Relaxed structures from a DFT study of these cases:
- Si on Ga's site with added H near the interface of amorphous HfO2 on amorphous InGaZnO4
- Si on Ga's site near the interface of amorphous HfO2 on amorphous InGaZnO4

They can include metastable forms and reference structures, such as a clean host or a free molecule. Learned potentials proposed many of the starting structures, and made any amorphous part.

A periodic cell (Ga19HHf40In20O160SiZn20, charge +2), relaxed in r2SCAN:
261
Lattice="11 0 0 0 11 0 0 0 26.3517" pbc="T T T"
O 7.846 1.013 0.078
O 6.018 8.388 0.114
In 1.705 9.302 0.222
O 4.361 5.69 0.437
O 5.157 0.078 0.47
Ga 0.872 4.321 0.711
O 3.414 8.255 0.669
In 9.509 2.153 0.869
O 10.372 5.577 0.873
Zn 5.206 2.006 0.989
O 0.203 7.943 1.123
O 7.614 9.75 1.55
Zn 6.971 7.521 1.598
O 7.178 5.449 1.66
In 4.818 9.558 1.82
O 0.732 10.287 1.85
In 1.877 1.036 1.885
In 9.688 9.541 1.853
O 0.75 2.837 1.986
O 1.829 5.352 2
Zn 7.244 0.583 2.063
O 3.643 2.155 2.203
Ga 8.992 5.509 2.22
In 3.616 6.599 2.182
O 8.777 7.445 2.321
O 6.575 2.419 2.382
Ga 0.647 6.768 2.486
O 9.211 3.668 2.625
O 9.222 0.883 2.651
Zn 6.131 4.231 2.759
O 5.334 7.736 2.785
O 3.192 10.447 2.844
Zn 2.927 3.776 2.897
O 1.982 7.819 3.154
O 5.84 10.852 3.414
O 4.507 4.88 3.472
O 10.452 5.927 3.648
Ga 1.601 9.616 3.566
Zn 4.231 0.949 3.705
Zn 8.111 2.474 3.803
In 0.09 3.843 3.772
O 10.316 9.299 3.933
O 1.214 0.632 4.086
O 7.649 5.965 4.546
In 9.102 7.6 4.511
In 10.181 0.396 4.566
O 1.98 3.973 4.608
In 5.77 7.129 4.725
Ga 6.833 10.352 4.848
O 3.654 6.777 4.995
O 7.258 8.617 5.016
O 6.842 3.189 5.133
O 8.178 0.629 5.245
O 10.178 2.658 5.194
O 3.749 1.746 5.405
O 2.027 9.438 5.445
In 3.654 4.752 5.549
Ga 7.266 4.784 5.9
In 2.004 0.662 6.063
Zn 5.455 2.136 6.055
Ga 2.974 8.013 6.112
O 5.621 5.546 6.344
O 5.992 0.082 6.357
O 9.906 7.556 6.473
O 10.951 10.799 6.5
O 4.729 8.479 6.696
Zn 0.366 8.854 6.722
Ga 10.615 3.109 6.918
Ga 7.768 1.006 7.058
O 8.328 4.907 7.416
Ga 4.848 10.144 7.43
O 0.049 4.813 7.455
O 1.822 7.5 7.452
O 0.994 1.988 7.587
O 3.232 4.479 7.61
Ga 9.722 6.142 7.585
Zn 5.576 6.987 7.666
O 3.136 10.765 7.697
O 6.461 2.215 7.755
O 9.184 2.216 7.772
Zn 1.732 5.66 7.967
O 8.461 10.68 8.146
In 10.426 0.473 8.441
O 7.212 7.275 8.651
O 0.57 9.597 8.84
In 7.79 3.47 8.949
Zn 2.057 2.446 9.075
O 5.707 10.307 9.057
Ga 4.232 4.602 9.217
O 4.487 6.556 9.212
In 7.662 9.16 9.208
Ga 2.341 10.061 9.227
O 10.173 6.752 9.326
Zn 5.537 1.453 9.373
O 3.966 2.731 9.594
O 6.068 4.541 9.89
O 3.704 9.03 9.995
Ga 10.883 8.368 10.054
O 2.129 0.554 10.222
O 2.537 5.402 10.207
O 10.106 1.044 10.41
O 7.121 1.98 10.397
In 6.313 6.597 10.496
Ga 3.169 7.192 10.508
O 8.883 4.021 10.703
O 9.279 9.126 10.655
Si 5.012 9.842 10.72
Ga 9.518 5.754 10.771
O 1.371 2.869 10.873
O 6.343 8.867 10.95
O 4.945 0.454 11.048
O 1.453 7.991 10.986
In 8.372 0.66 11.387
Zn 0.665 0.736 11.508
In 3.397 1.804 11.463
Ga 1.646 4.523 11.594
O 8.112 6.585 11.587
Zn 7.006 3.387 11.79
O 10.959 5.387 11.807
O 4.544 6.768 11.869
O 4.377 9.504 12.383
In 10.034 3.279 12.536
O 3.377 3.732 12.504
In 8.611 8.551 12.648
O 0.482 10.087 12.552
Ga 4.43 5.201 12.828
H 4.243 10.368 12.8
O 8.232 2.18 12.918
Ga 1.125 8.422 12.91
O 6.154 4.532 13.061
O 8.025 10.552 13.07
O 0.279 1.735 13.23
O 10.414 7.67 13.33
O 3.019 1.016 13.404
O 2.004 6.817 13.409
Zn 5.434 8.215 13.39
O 1.103 4.187 13.459
Zn 7.625 5.847 13.673
O 7.166 7.697 13.806
O 9.33 4.758 13.891
Hf 0.126 5.895 14.084
Zn 10.83 10.954 14.093
Hf 2.057 2.62 14.214
O 4.218 5.607 14.623
Hf 7.826 0.986 14.715
Zn 2.777 10.601 14.737
O 1.816 8.885 14.806
O 6.139 2.333 15.116
O 4.633 8.301 15.156
Hf 2.946 7.165 15.274
O 9.452 0.063 15.406
Hf 5.473 4.211 15.409
O 7.152 5.269 15.614
O 1.042 0.166 15.71
O 8.985 2.48 15.682
O 3.542 2.953 15.682
O 1.579 5.648 15.725
O 0.915 2.682 15.808
O 6.534 10.887 15.846
O 10.115 6.092 15.86
Hf 8.977 4.447 16.138
O 3.989 10.696 16.192
Hf 4.957 1.348 16.535
Hf 10.5 1.393 16.716
Hf 5.676 9.163 16.698
Hf 1.04 9.54 16.926
O 7.341 8.083 16.963
O 2.229 7.755 17.143
O 10.605 8.119 17.251
Hf 2.015 3.349 17.403
O 10.778 4.15 17.43
O 5.386 4.287 17.362
Hf 0.514 6.285 17.402
O 4.897 7.416 17.767
O 8.193 4.673 17.934
O 10.478 10.594 17.867
O 6.036 1.494 18.141
Hf 6.594 6.152 18.095
O 3.578 2.237 18.191
Hf 8.869 8.705 18.192
O 9.365 1.945 18.313
O 2.279 10.177 18.292
O 1.1 1.87 18.358
O 2.04 5.112 18.484
O 5.134 9.87 18.6
O 7.936 10.398 18.673
Hf 3.497 8.467 19.016
Hf 5.267 3.237 19.221
O 7.996 7.149 19.207
Hf 9.796 3.789 19.252
O 10.538 5.979 19.251
Hf 2.598 0.782 19.623
Hf 9.576 0.426 19.653
O 5.726 5.35 19.679
O 1.611 7.749 19.703
Hf 6.29 0.178 19.837
O 9.906 8.769 20.008
O 6.85 2.577 20.254
O 4.564 1.263 20.359
Hf 1.343 5.732 20.361
O 0.457 0.137 20.544
O 8.6 4.768 20.491
O 0.454 3.943 20.61
O 2.982 9.932 20.596
O 4.221 7.589 20.659
O 9.659 2.218 20.768
O 4.112 3.812 20.779
Hf 9.21 6.672 20.872
O 8.072 0.173 21.013
Hf 0.705 9.1 21.051
O 2.255 1.93 21.3
O 5.967 9.861 21.49
Hf 4.631 5.709 21.586
O 0.113 6.916 21.727
Hf 0.372 2.192 21.842
Hf 7.59 3.572 21.813
O 7.903 7.776 21.896
O 2.509 5.89 21.966
Hf 4.111 2.314 22.312
O 6.463 5.195 22.263
Hf 4.133 9.197 22.259
Hf 7.879 9.734 22.437
O 2.028 8.645 22.571
O 10.07 9.511 22.562
O 4.014 0.202 22.827
O 8.877 5.489 22.845
O 6.14 2.426 22.901
O 5.045 7.362 23.094
O 4.114 4.264 23.202
O 8.71 2.81 23.33
O 0.597 0.775 23.43
Hf 1.503 6.915 23.438
O 0.397 3.365 23.483
Hf 7.217 6.673 23.559
O 8.497 0.039 24.046
O 7.224 8.704 24.139
O 3.237 2.09 24.274
Hf 9.679 4.368 24.365
Hf 10.392 10.387 24.379
O 3.908 9.243 24.502
O 6.102 0.258 24.561
Hf 7.263 1.964 24.601
O 0.06 5.989 24.576
O 2.923 6.315 24.698
Hf 4.103 0.216 24.858
O 5.855 5.801 24.878
O 0.591 8.594 24.881
Hf 1.188 2.038 24.977
Hf 3.991 4.324 25.17
O 8.473 6.306 25.247
Hf 4.552 7.4 25.309
O 5.551 3.029 25.721
O 8.235 3.56 25.667
Hf 7.258 9.987 25.794
O 10.774 0.781 25.906
O 10.751 3.313 25.915
Hf 10.141 7.241 25.864
O 9.288 9.212 25.923
O 2.255 3.659 26.007
O 2.36 0.368 26.107
Zn 6.876 4.839 26.212

A periodic cell (Ga19HHf40In20O160SiZn20, charge +2), relaxed in r2SCAN:
261
Lattice="11 0 0 0 11 0 0 0 26.3517" pbc="T T T"
O 7.867 1.042 0.064
O 6.04 8.416 0.113
In 1.715 9.327 0.23
O 4.382 5.708 0.45
O 5.173 0.102 0.471
Ga 0.886 4.349 0.72
O 3.423 8.271 0.673
In 9.529 2.18 0.865
O 10.402 5.624 0.907
Zn 5.213 2.034 0.981
O 0.202 7.982 1.126
O 7.633 9.778 1.544
Zn 6.978 7.531 1.594
O 7.192 5.465 1.654
In 4.824 9.572 1.809
In 1.88 1.057 1.885
In 9.695 9.556 1.855
O 0.731 10.313 1.858
Zn 7.25 0.613 2.035
O 0.757 2.856 1.99
O 1.841 5.367 2.018
O 3.653 2.167 2.203
Ga 8.998 5.535 2.231
In 3.62 6.614 2.193
O 8.778 7.467 2.334
O 6.588 2.446 2.363
Ga 0.639 6.781 2.476
O 9.228 3.696 2.622
O 9.221 0.918 2.656
Zn 6.135 4.254 2.748
O 5.343 7.753 2.787
O 3.192 10.456 2.837
Zn 2.942 3.787 2.905
O 1.972 7.836 3.152
O 5.843 10.869 3.378
O 4.517 4.886 3.482
Ga 1.604 9.631 3.567
Zn 4.224 0.947 3.698
O 10.46 5.95 3.67
Zn 8.124 2.494 3.778
In 0.099 3.863 3.78
O 10.309 9.31 3.941
O 1.211 0.636 4.093
O 7.655 5.978 4.543
In 9.103 7.612 4.526
In 10.177 0.406 4.563
O 1.99 3.96 4.615
In 5.767 7.133 4.727
Ga 6.849 10.358 4.795
O 3.644 6.772 4.967
O 7.251 8.627 5.025
O 6.854 3.209 5.107
O 8.178 0.627 5.239
O 10.181 2.658 5.189
O 3.737 1.719 5.407
O 2.034 9.445 5.448
In 3.64 4.763 5.572
Ga 7.27 4.798 5.893
Zn 5.452 2.168 5.988
In 1.976 0.673 6.068
Ga 2.936 7.979 6.09
O 5.965 0.102 6.273
O 5.625 5.564 6.335
O 9.861 7.565 6.521
O 10.931 10.779 6.506
O 4.694 8.449 6.703
Zn 0.358 8.837 6.73
Ga 10.594 3.093 6.92
Ga 7.738 0.999 7.038
Ga 4.782 10.168 7.275
O 0.066 4.788 7.443
O 8.335 4.893 7.411
O 1.788 7.464 7.423
O 0.96 1.963 7.599
O 3.261 4.504 7.628
Ga 9.753 6.108 7.589
O 6.438 2.226 7.704
Zn 5.51 6.946 7.704
O 3.107 10.778 7.707
O 9.159 2.193 7.766
Zn 1.728 5.643 8.089
O 8.414 10.659 8.13
In 10.387 0.442 8.439
O 7.17 7.204 8.677
O 0.561 9.552 8.838
In 7.76 3.463 8.925
O 5.681 10.375 8.892
Zn 1.957 2.371 9.138
In 7.748 9.059 9.14
Ga 2.316 10.048 9.23
Zn 5.451 1.51 9.305
Ga 4.162 4.565 9.299
O 4.48 6.53 9.287
O 10.244 6.677 9.35
O 3.889 2.659 9.579
O 6.035 4.5 9.949
O 3.694 9.04 10.028
O 2.412 5.414 10.135
Ga 10.924 8.315 10.065
O 2.052 0.492 10.273
O 7.028 1.964 10.335
O 10.022 0.974 10.406
Si 5.08 9.876 10.371
In 6.307 6.575 10.564
Ga 3.171 7.15 10.58
O 9.289 9.028 10.605
O 8.87 3.994 10.665
Ga 9.582 5.7 10.803
O 1.325 2.797 10.929
O 6.294 8.905 10.852
O 1.477 7.982 11.044
O 4.886 0.325 11.079
In 8.25 0.653 11.357
Zn 0.565 0.581 11.539
In 3.324 1.811 11.514
O 8.159 6.547 11.586
Zn 6.84 3.406 11.724
Ga 1.715 4.429 11.657
O 10.978 5.201 11.884
O 4.555 6.819 11.917
O 3.536 3.917 12.099
In 9.891 3.213 12.458
O 0.195 9.896 12.536
In 8.725 8.51 12.634
H 4.703 10.434 12.553
O 7.974 2.158 12.889
Ga 4.463 5.245 12.885
O 4.335 9.62 12.934
Ga 1.083 8.318 12.973
O 7.9 10.477 12.98
O 6.209 4.593 13.1
O 10.867 1.552 13.174
O 2.75 1.028 13.326
O 2.035 6.688 13.424
O 10.434 7.46 13.36
Zn 5.601 8.359 13.529
O 1.222 3.929 13.561
Zn 7.768 5.82 13.725
O 7.274 7.67 13.806
O 9.401 4.606 13.967
Zn 10.44 10.75 14.03
Hf 0.235 5.7 14.144
Zn 3.196 10.343 14.316
Hf 1.508 2.153 14.469
Hf 7.457 0.958 14.635
O 4.255 5.507 14.709
O 1.859 8.864 14.71
O 5.7 2.261 15.049
Hf 2.997 7.123 15.277
O 4.711 8.213 15.296
O 9.046 10.904 15.339
Hf 5.667 4.233 15.407
O 0.755 0.321 15.516
O 7.346 5.201 15.637
O 8.475 2.358 15.719
O 6.128 10.826 15.723
O 2.94 2.648 15.834
O 1.645 5.648 15.816
O 0.151 2.804 15.892
O 10.198 6.016 15.9
Hf 9.174 4.28 16.2
O 3.398 10.729 16.173
Hf 4.569 1.285 16.544
Hf 10.054 1.19 16.583
Hf 5.815 9.049 16.795
Hf 1.273 9.716 16.779
O 7.489 8.053 16.93
O 2.379 7.854 17.119
O 10.785 8.243 17.14
O 5.387 4.266 17.328
Hf 1.784 3.355 17.479
Hf 0.59 6.398 17.457
O 10.876 4.322 17.639
O 10.489 10.602 17.795
O 8.29 4.632 17.95
O 5.059 7.4 17.895
O 5.873 1.47 18.044
Hf 9.021 8.748 18.148
Hf 6.732 6.118 18.168
O 9.338 1.981 18.29
O 3.482 2.281 18.264
O 2.211 10.228 18.396
O 2.103 5.146 18.546
O 5.104 9.914 18.548
O 1.035 1.943 18.594
O 7.96 10.405 18.556
Hf 3.54 8.49 19.036
Hf 5.22 3.214 19.17
O 8.106 7.188 19.208
Hf 9.821 3.784 19.309
O 10.578 6.117 19.315
Hf 9.665 0.414 19.643
Hf 2.564 0.837 19.686
O 5.828 5.29 19.7
O 1.661 7.76 19.686
Hf 6.312 0.244 19.769
O 9.981 8.957 19.963
O 6.845 2.501 20.171
O 4.562 1.273 20.371
Hf 1.381 5.761 20.383
O 8.622 4.778 20.537
O 0.511 0.176 20.61
O 3.003 9.925 20.623
O 0.427 4.017 20.701
O 4.264 7.588 20.666
O 9.688 2.2 20.753
O 4.157 3.828 20.793
O 8.112 0.165 20.926
Hf 9.255 6.682 20.924
Hf 0.791 9.126 21.041
O 2.267 1.994 21.369
O 5.986 9.922 21.453
Hf 4.667 5.714 21.603
Hf 7.53 3.538 21.745
O 0.16 7.017 21.746
Hf 0.377 2.222 21.869
O 7.904 7.825 21.86
O 2.545 5.925 21.992
Hf 4.119 2.332 22.326
O 6.511 5.202 22.286
Hf 4.179 9.225 22.265
Hf 7.899 9.774 22.399
O 2.077 8.683 22.6
O 10.076 9.55 22.565
O 4.026 0.224 22.84
O 6.153 2.414 22.876
O 8.959 5.641 22.862
O 5.086 7.385 23.098
O 4.15 4.286 23.215
O 8.704 2.893 23.262
O 0.612 0.811 23.45
O 0.404 3.394 23.509
Hf 1.531 6.959 23.456
Hf 7.247 6.722 23.559
O 8.512 0.112 24.015
O 7.259 8.752 24.122
O 3.255 2.117 24.295
Hf 9.699 4.411 24.338
Hf 10.398 10.419 24.369
O 3.95 9.264 24.514
O 6.116 0.292 24.565
Hf 7.299 1.983 24.578
O 0.093 6.018 24.6
O 2.951 6.336 24.71
Hf 4.118 0.24 24.868
O 5.886 5.837 24.885
O 0.607 8.626 24.883
Hf 1.201 2.071 24.996
Hf 4.011 4.348 25.183
O 8.486 6.333 25.271
Hf 4.575 7.419 25.314
O 8.261 3.579 25.63
O 5.577 3.058 25.718
Hf 7.271 10.017 25.787
O 10.785 0.821 25.916
O 10.759 3.365 25.921
Hf 10.155 7.272 25.863
O 9.299 9.249 25.907
O 2.274 3.683 26.024
O 2.372 0.386 26.116
Zn 6.906 4.854 26.201

A periodic cell (Ga19HHf40In20O160SiZn20, charge +2), relaxed in r2SCAN:
261
Lattice="11 0 0 0 11 0 0 0 26.3517" pbc="T T T"
O 7.887 1.027 0.043
O 6.059 8.393 0.096
In 1.728 9.307 0.221
O 4.386 5.698 0.434
O 5.181 0.085 0.454
Ga 0.892 4.328 0.709
O 3.441 8.256 0.659
In 9.546 2.158 0.87
O 10.402 5.596 0.88
Zn 5.229 2.02 0.984
O 0.214 7.961 1.108
O 7.643 9.764 1.521
Zn 6.986 7.508 1.592
O 7.197 5.436 1.662
In 4.838 9.56 1.802
In 9.706 9.551 1.842
O 0.747 10.293 1.838
In 1.893 1.037 1.888
Zn 7.27 0.599 2.023
O 0.761 2.835 1.978
O 1.851 5.351 1.996
O 3.664 2.15 2.196
Ga 9.009 5.51 2.214
In 3.638 6.594 2.197
O 6.62 2.43 2.349
O 8.793 7.45 2.307
Ga 0.653 6.762 2.461
O 9.252 0.868 2.627
O 9.234 3.667 2.625
Zn 6.171 4.228 2.817
O 5.357 7.743 2.782
O 3.202 10.436 2.83
Zn 2.951 3.768 2.901
O 1.986 7.818 3.127
O 5.852 10.863 3.348
O 4.518 4.87 3.47
O 10.464 5.929 3.642
Ga 1.608 9.608 3.556
Zn 4.232 0.927 3.701
Zn 8.132 2.469 3.806
In 0.109 3.845 3.775
O 10.336 9.293 3.92
O 1.225 0.621 4.08
O 7.652 5.993 4.548
In 9.12 7.602 4.504
In 10.193 0.389 4.553
O 1.996 3.974 4.603
In 5.779 7.176 4.747
Ga 6.86 10.376 4.773
O 3.657 6.781 4.952
O 7.289 8.65 4.987
O 6.809 3.25 5.066
O 8.184 0.667 5.206
O 10.196 2.645 5.188
O 3.73 1.721 5.391
O 2.041 9.422 5.431
In 3.656 4.772 5.555
Ga 7.257 4.813 5.895
Zn 5.442 2.164 6.002
In 2.004 0.634 6.063
Ga 2.973 7.989 6.095
O 5.961 0.113 6.228
O 5.624 5.588 6.347
O 9.916 7.523 6.475
O 10.958 10.75 6.476
O 4.738 8.456 6.67
Zn 0.384 8.81 6.721
Ga 10.612 3.07 6.924
Ga 7.722 0.976 7.036
Ga 4.857 10.157 7.339
O 8.307 4.921 7.426
O 1.834 7.461 7.437
O 0.063 4.77 7.452
O 0.975 1.933 7.598
O 3.268 4.488 7.61
Ga 9.755 6.101 7.574
O 6.436 2.219 7.697
Zn 5.508 6.966 7.723
O 3.124 10.71 7.697
O 9.164 2.19 7.763
Zn 1.737 5.626 8.056
O 8.449 10.626 8.07
In 10.396 0.407 8.392
O 7.119 7.314 8.739
O 0.579 9.542 8.845
In 7.732 3.442 8.897
O 5.737 10.42 8.89
Zn 1.985 2.332 9.138
In 7.473 9.246 9.22
Ga 2.363 10.021 9.238
Zn 5.433 1.331 9.341
Ga 4.175 4.53 9.273
O 4.456 6.512 9.289
O 10.219 6.666 9.34
O 3.912 2.638 9.579
O 6.043 4.503 9.957
Ga 10.845 8.335 10.036
O 2.41 5.378 10.142
O 3.646 9.017 10.193
O 2.065 0.464 10.28
O 7.012 1.958 10.329
O 10.075 0.936 10.372
In 6.301 6.576 10.548
Ga 3.129 7.117 10.564
O 9.184 9.04 10.584
O 8.868 3.936 10.664
Ga 9.584 5.644 10.761
O 1.313 2.774 10.924
O 1.385 7.911 11.042
O 6.21 8.969 11.078
O 4.845 0.385 11.158
Si 4.758 9.768 11.208
In 8.31 0.705 11.287
Zn 0.587 0.519 11.532
In 3.32 1.804 11.534
Ga 1.702 4.405 11.646
O 8.163 6.472 11.582
Zn 6.853 3.402 11.691
O 10.964 5.173 11.88
O 4.566 6.742 11.926
O 3.49 3.867 12.159
H 6.892 9.967 12.417
In 9.935 3.202 12.459
O 0.076 9.81 12.495
In 8.777 8.377 12.571
O 4.288 9.421 12.743
O 7.666 10.408 12.831
O 7.988 2.085 12.89
Ga 4.476 5.167 12.883
Ga 1.063 8.262 12.941
O 10.841 1.488 13.135
O 6.223 4.531 13.12
O 2.675 0.963 13.318
O 2.021 6.624 13.409
O 10.433 7.403 13.402
Zn 5.488 8.079 13.479
O 1.156 3.859 13.564
Zn 7.776 5.793 13.739
O 7.278 7.662 13.771
O 9.384 4.564 13.982
Zn 10.452 10.702 14.017
Hf 0.235 5.649 14.158
Zn 3.3 10.284 14.185
Hf 1.464 2.086 14.477
Hf 7.348 1.051 14.649
O 1.868 8.847 14.637
O 4.277 5.514 14.702
O 5.613 2.27 15.059
Hf 2.977 7.109 15.247
O 8.956 10.931 15.189
O 4.694 8.216 15.254
Hf 5.668 4.245 15.432
O 0.686 0.291 15.491
O 7.344 5.215 15.659
O 6.07 10.827 15.698
O 8.349 2.364 15.763
O 2.872 2.606 15.844
O 1.648 5.627 15.812
O 0.045 2.754 15.873
O 10.197 5.992 15.909
O 3.341 10.705 16.069
Hf 9.183 4.258 16.215
Hf 9.96 1.14 16.537
Hf 4.511 1.247 16.547
Hf 1.299 9.715 16.74
Hf 5.829 9.025 16.761
O 7.505 8.041 16.904
O 2.386 7.852 17.085
O 10.798 8.236 17.116
O 5.373 4.27 17.34
Hf 1.773 3.34 17.499
Hf 0.597 6.394 17.457
O 10.886 4.307 17.631
O 10.484 10.593 17.745
O 5.074 7.39 17.864
O 5.861 1.461 18.017
O 8.297 4.611 17.956
Hf 9.032 8.73 18.131
Hf 6.745 6.102 18.165
O 9.342 1.961 18.266
O 3.475 2.257 18.256
O 2.229 10.25 18.352
O 2.112 5.133 18.542
O 5.101 9.912 18.491
O 7.966 10.396 18.505
O 1.029 1.97 18.658
Hf 3.549 8.481 19.017
Hf 5.224 3.195 19.165
O 8.119 7.178 19.198
Hf 9.839 3.747 19.305
O 10.583 6.112 19.3
Hf 9.692 0.386 19.623
Hf 6.325 0.236 19.74
Hf 2.568 0.825 19.696
O 5.843 5.277 19.696
O 1.663 7.752 19.653
O 9.994 8.998 19.929
O 6.853 2.478 20.154
O 4.57 1.257 20.357
Hf 1.389 5.756 20.379
O 8.633 4.744 20.523
O 0.539 0.157 20.598
O 4.272 7.572 20.636
O 3.018 9.907 20.594
O 9.709 2.169 20.737
O 0.425 4.021 20.707
O 4.167 3.811 20.786
O 8.125 0.141 20.887
Hf 9.26 6.64 20.923
Hf 0.794 9.112 21.033
O 2.279 1.988 21.375
O 5.997 9.906 21.418
Hf 4.677 5.702 21.597
Hf 7.533 3.518 21.739
O 0.165 7.011 21.726
O 7.923 7.806 21.843
Hf 0.387 2.214 21.868
O 2.554 5.918 21.98
Hf 4.131 2.317 22.324
O 6.522 5.185 22.276
Hf 4.193 9.21 22.251
Hf 7.912 9.758 22.375
O 10.093 9.536 22.541
O 2.092 8.671 22.579
O 4.039 0.205 22.825
O 8.967 5.62 22.845
O 6.163 2.397 22.865
O 5.097 7.367 23.075
O 8.716 2.878 23.248
O 4.159 4.273 23.207
O 0.622 0.796 23.434
O 0.414 3.38 23.506
Hf 1.54 6.953 23.455
Hf 7.256 6.706 23.552
O 8.524 0.096 23.986
O 7.265 8.741 24.096
O 3.269 2.098 24.285
Hf 9.704 4.397 24.338
Hf 10.406 10.403 24.356
O 3.966 9.246 24.495
O 6.128 0.281 24.553
Hf 7.313 1.969 24.572
O 0.1 6.004 24.582
O 2.958 6.324 24.695
Hf 4.129 0.221 24.86
O 5.897 5.824 24.876
O 0.622 8.608 24.866
Hf 1.212 2.047 24.991
Hf 4.016 4.333 25.177
O 8.496 6.319 25.25
Hf 4.586 7.403 25.312
O 8.26 3.573 25.614
O 5.583 3.046 25.714
Hf 7.28 9.999 25.772
O 10.795 0.794 25.898
O 10.763 3.336 25.912
Hf 10.162 7.258 25.852
O 9.308 9.232 25.883
O 2.278 3.667 26.007
O 2.382 0.37 26.101
Zn 6.889 4.824 26.214
